Relaxed structures: RbSrSb

In RbSrSb, a fraction x of the Rb atoms was replaced by Cs. Every composition used one cell of 12 atoms with 4 of these sites, and the atoms and the lattice relaxed.

RbSrSb (P4/nmm), relaxed in PBEsol (our DFT code):
{"group": "P4/nmm", "origin": 2, "cell": {"a": 5.592, "c": 8.498}, "sites": [["Rb", "2c", 0.25, 0.25, 0.6283], ["Sb", "2c", 0.25, 0.25, 0.2033], ["Sr", "2a", 0.25, 0.75, 0]]}

RbSrSb (P4/nmm), relaxed in r2SCAN (our DFT code):
{"group": "P4/nmm", "origin": 2, "cell": {"a": 5.67, "c": 8.599}, "sites": [["Rb", "2c", 0.25, 0.25, 0.6276], ["Sb", "2c", 0.25, 0.25, 0.2012], ["Sr", "2a", 0.25, 0.75, 0]]}

RbSrSb (P4/nmm), relaxed in r2SCAN+D4 (our DFT code):
{"group": "P4/nmm", "origin": 2, "cell": {"a": 5.646, "c": 8.578}, "sites": [["Rb", "2c", 0.25, 0.25, 0.6279], ["Sb", "2c", 0.25, 0.25, 0.2024], ["Sr", "2a", 0.25, 0.75, 0]]}

RbSrSb (P4/nmm), relaxed in optB88-vdW (CP2K):
{"group": "P4/nmm", "origin": 2, "cell": {"a": 5.653, "c": 8.626}, "sites": [["Rb", "2c", 0.25, 0.25, 0.628], ["Sb", "2c", 0.25, 0.25, 0.204], ["Sr", "2a", 0.25, 0.75, 0]]}

CsRb3Sr4Sb4 (I4mm), relaxed in PBEsol (our DFT code):
{"group": "I4mm", "cell": {"a": 7.928, "c": 17.098}, "sites": [["Cs", "2a", 0, 0, 0.9351], ["Rb", "2a", 0, 0, 0.4351], ["Rb", "4b", 0, 0.5, 0.0642], ["Sb", "2a", 0, 0, 0.1512], ["Sb", "2a", 0, 0, 0.6479], ["Sb", "4b", 0, 0.5, 0.351], ["Sr", "8c", 0.2496, 0.2496, 0.7501]]}

CsRb3Sr4Sb4 (I4mm), relaxed in r2SCAN (our DFT code):
{"group": "I4mm", "cell": {"a": 8.042, "c": 17.327}, "sites": [["Cs", "2a", 0, 0, 0.9358], ["Rb", "2a", 0, 0, 0.4352], ["Rb", "4b", 0, 0.5, 0.0637], ["Sb", "2a", 0, 0, 0.1529], ["Sb", "2a", 0, 0, 0.6489], ["Sb", "4b", 0, 0.5, 0.3498], ["Sr", "8c", 0.2496, 0.2496, 0.7501]]}

CsRbSr2Sb2 (P4mm), relaxed in HSE06 (our DFT code):
{"group": "P4mm", "cell": {"a": 5.702, "c": 8.737}, "sites": [["Cs", "1a", 0, 0, 0.6296], ["Rb", "1b", 0.5, 0.5, 0.3728], ["Sb", "1a", 0, 0, 0.1956], ["Sb", "1b", 0.5, 0.5, 0.8021], ["Sr", "2c", 0, 0.5, 0]]}

CsRbSr2Sb2 (P4mm), relaxed in PBEsol (our DFT code):
{"group": "P4mm", "cell": {"a": 5.617, "c": 8.607}, "sites": [["Cs", "1a", 0, 0, 0.6312], ["Rb", "1b", 0.5, 0.5, 0.3715], ["Sb", "1a", 0, 0, 0.1986], ["Sb", "1b", 0.5, 0.5, 0.7992], ["Sr", "2c", 0, 0.5, 0.9998]]}

CsRbSr2Sb2 (P4mm), relaxed in r2SCAN (our DFT code):
{"group": "P4mm", "cell": {"a": 5.701, "c": 8.735}, "sites": [["Cs", "1a", 0, 0, 0.6301], ["Rb", "1b", 0.5, 0.5, 0.3725], ["Sb", "1a", 0, 0, 0.1955], ["Sb", "1b", 0.5, 0.5, 0.8021], ["Sr", "2c", 0, 0.5, 0.9999]]}

CsRbSr2Sb2 (P4mm), relaxed in r2SCAN+D4 (our DFT code):
{"group": "P4mm", "cell": {"a": 5.677, "c": 8.71}, "sites": [["Cs", "1a", 0, 0, 0.6303], ["Rb", "1b", 0.5, 0.5, 0.3723], ["Sb", "1a", 0, 0, 0.1967], ["Sb", "1b", 0.5, 0.5, 0.8009], ["Sr", "2c", 0, 0.5, 0.9999]]}

CsRbSr2Sb2 (P4mm), relaxed in optB88-vdW (CP2K):
{"group": "P4mm", "cell": {"a": 5.685, "c": 8.779}, "sites": [["Cs", "1a", 0, 0, 0.6299], ["Rb", "1b", 0.5, 0.5, 0.3729], ["Sb", "1a", 0, 0, 0.1976], ["Sb", "1b", 0.5, 0.5, 0.7997], ["Sr", "2c", 0, 0.5, 0]]}

Cs3RbSr4Sb4 (I4mm), relaxed in PBEsol (our DFT code):
{"group": "I4mm", "cell": {"a": 7.958, "c": 17.321}, "sites": [["Cs", "2a", 0, 0, 0.9353], ["Cs", "4b", 0, 0.5, 0.0655], ["Rb", "2a", 0, 0, 0.4348], ["Sb", "2a", 0, 0, 0.1523], ["Sb", "2a", 0, 0, 0.6492], ["Sb", "4b", 0, 0.5, 0.3488], ["Sr", "8c", 0.2496, 0.2496, 0.75]]}

Cs3RbSr4Sb4 (I4mm), relaxed in r2SCAN (our DFT code):
{"group": "I4mm", "cell": {"a": 8.079, "c": 17.602}, "sites": [["Cs", "2a", 0, 0, 0.9362], ["Cs", "4b", 0, 0.5, 0.0649], ["Rb", "2a", 0, 0, 0.435], ["Sb", "2a", 0, 0, 0.1543], ["Sb", "2a", 0, 0, 0.6505], ["Sb", "4b", 0, 0.5, 0.3471], ["Sr", "8c", 0.2496, 0.2496, 0.75]]}

CsSrSb (P4/nmm), relaxed in HSE06 (our DFT code):
{"group": "P4/nmm", "origin": 2, "cell": {"a": 5.724, "c": 8.87}, "sites": [["Cs", "2c", 0.25, 0.25, 0.3702], ["Sb", "2c", 0.25, 0.25, 0.807], ["Sr", "2a", 0.25, 0.75, 0]]}

CsSrSb (P4/nmm), relaxed in PBEsol (our DFT code):
{"group": "P4/nmm", "origin": 2, "cell": {"a": 5.635, "c": 8.719}, "sites": [["Cs", "2c", 0.25, 0.25, 0.6309], ["Sb", "2c", 0.25, 0.25, 0.1964], ["Sr", "2a", 0.25, 0.75, 0]]}

CsSrSb (P4/nmm), relaxed in r2SCAN+D4 (our DFT code):
{"group": "P4/nmm", "origin": 2, "cell": {"a": 5.699, "c": 8.846}, "sites": [["Cs", "2c", 0.25, 0.25, 0.6296], ["Sb", "2c", 0.25, 0.25, 0.1939], ["Sr", "2a", 0.25, 0.75, 0]]}

CsSrSb (P4/nmm), relaxed in optB88-vdW (CP2K):
{"group": "P4/nmm", "origin": 2, "cell": {"a": 5.705, "c": 8.936}, "sites": [["Cs", "2c", 0.25, 0.25, 0.3706], ["Sb", "2c", 0.25, 0.25, 0.8053], ["Sr", "2a", 0.25, 0.75, 0]]}
